Relaxed structures: Mg3Ga

One point defect at a time was put into Mg3Ga: Mg vacancy (site 1 of 2); Ga vacancy (site 2 of 2). The perfect cell has 32 atoms. Its lattice was held, and the atoms relaxed.

Mg3Ga (R-3m), relaxed in PBEsol:
{"group": "R-3m", "cell": {"a": 6.096, "c": 29.882}, "sites": [["Ga", "6c", 0, 0, 0.1252], ["Ga", "6c", 0, 0, 0.2906], ["Mg", "18h", 0.0003, 0.5001, 0.2915], ["Mg", "18h", 0.0066, 0.5033, 0.8748]]}

A neutral Mg vacancy (site 1 of 2) in Mg3Ga (R-3m), 32-atom cell, relaxed in r2SCAN:
31
Lattice="-3.0502 5.2831 0 3.0502 5.2831 0 -3.0502 1.761 -19.8955" pbc="T T T"
Mg -3.115 3.552 -18.602
Mg -1.583 6.205 -18.602
Ga -3.069 8.816 -18.571
Mg -4.618 6.188 -18.523
Mg -1.459 4.365 -16.184
Ga -0.006 7.047 -16.181
Mg -3.066 7.032 -15.945
Mg -1.522 9.706 -15.945
Mg -2.735 3.27 -13.669
Mg -1.149 6.017 -13.669
Ga -2.894 8.715 -13.728
Mg -3.166 7.08 -11.471
Mg -1.614 9.768 -11.471
Ga -0.045 7.07 -11.191
Mg -1.627 4.462 -11.111
Mg -1.517 7.92 -8.874
Mg -1.503 2.617 -8.729
Ga -3.078 5.299 -8.7
Mg 0.032 5.276 -8.729
Mg -1.581 6.174 -6.258
Mg -0.037 8.849 -6.258
Ga -0.026 3.537 -6.226
Mg 1.529 6.162 -6.206
Mg -1.535 2.685 -3.729
Ga -3.075 5.298 -3.736
Mg -0.042 5.27 -3.729
Mg -1.587 7.96 -3.734
Ga -0.03 3.539 -1.238
Mg -1.548 6.178 -1.2
Mg 1.495 6.181 -1.234
Mg -0.024 8.818 -1.2

A neutral Mg vacancy (site 1 of 2) in Mg3Ga (R-3m), 32-atom cell, relaxed in PBEsol:
31
Lattice="-3.048 5.2793 0 3.048 5.2793 0 -3.048 1.7598 -19.9215" pbc="T T T"
Mg -3.12 3.555 -18.628
Mg -1.591 6.204 -18.628
Ga -3.074 8.814 -18.598
Mg -4.62 6.187 -18.548
Mg -1.465 4.365 -16.211
Ga -0.014 7.047 -16.208
Mg -3.072 7.024 -15.958
Mg -1.523 9.706 -15.958
Mg -2.721 3.259 -13.688
Mg -1.134 6.006 -13.688
Ga -2.882 8.703 -13.737
Mg -3.156 7.063 -11.482
Mg -1.599 9.76 -11.482
Ga -0.043 7.064 -11.195
Mg -1.614 4.451 -11.13
Mg -1.519 7.916 -8.88
Mg -1.502 2.616 -8.743
Ga -3.075 5.295 -8.726
Mg 0.032 5.272 -8.743
Mg -1.581 6.169 -6.269
Mg -0.037 8.843 -6.269
Ga -0.025 3.534 -6.236
Mg 1.527 6.157 -6.216
Mg -1.535 2.684 -3.734
Ga -3.074 5.295 -3.741
Mg -0.044 5.267 -3.734
Mg -1.588 7.956 -3.738
Ga -0.034 3.539 -1.238
Mg -1.55 6.176 -1.2
Mg 1.492 6.178 -1.237
Mg -0.027 8.813 -1.2

A neutral Ga vacancy (site 2 of 2) in Mg3Ga (R-3m), 32-atom cell, relaxed in r2SCAN:
{"group": "R3m", "cell": {"a": 6.1, "c": 59.686}, "sites": [["Ga", "3a", 0, 0, 0.0629], ["Ga", "3a", 0, 0, 0.1468], ["Ga", "3a", 0, 0, 0.3552], ["Ga", "3a", 0, 0, 0.4381], ["Ga", "3a", 0, 0, 0.5616], ["Ga", "3a", 0, 0, 0.6448], ["Ga", "3a", 0, 0, 0.9364], ["Mg", "9b", 0.0006, 0.5003, 0.3542], ["Mg", "9b", 0.0008, 0.5004, 0.1454], ["Mg", "9b", 0.0061, 0.5031, 0.5628], ["Mg", "9b", 0.0063, 0.5032, 0.0626], ["Mg", "9b", 0.1667, 0.3334, 0.1877], ["Mg", "9b", 0.1669, 0.3338, 0.9792], ["Mg", "9b", 0.1698, 0.3396, 0.2707], ["Mg", "9b", 0.1699, 0.3398, 0.7706]]}

A neutral Ga vacancy (site 2 of 2) in Mg3Ga (R-3m), 32-atom cell, relaxed in PBEsol:
{"group": "R3m", "cell": {"a": 6.096, "c": 59.765}, "sites": [["Ga", "3a", 0, 0, 0.0628], ["Ga", "3a", 0, 0, 0.1466], ["Ga", "3a", 0, 0, 0.3551], ["Ga", "3a", 0, 0, 0.4381], ["Ga", "3a", 0, 0, 0.5617], ["Ga", "3a", 0, 0, 0.6449], ["Ga", "3a", 0, 0, 0.9365], ["Mg", "9b", 0, 0.5, 0.8543], ["Mg", "9b", 0.0003, 0.5001, 0.1455], ["Mg", "9b", 0.0006, 0.5003, 0.3542], ["Mg", "9b", 0.0064, 0.5032, 0.0626], ["Mg", "9b", 0.0065, 0.5032, 0.5627], ["Mg", "9b", 0.1668, 0.3337, 0.9791], ["Mg", "9b", 0.1698, 0.3397, 0.2706], ["Mg", "9b", 0.1699, 0.3399, 0.7707]]}
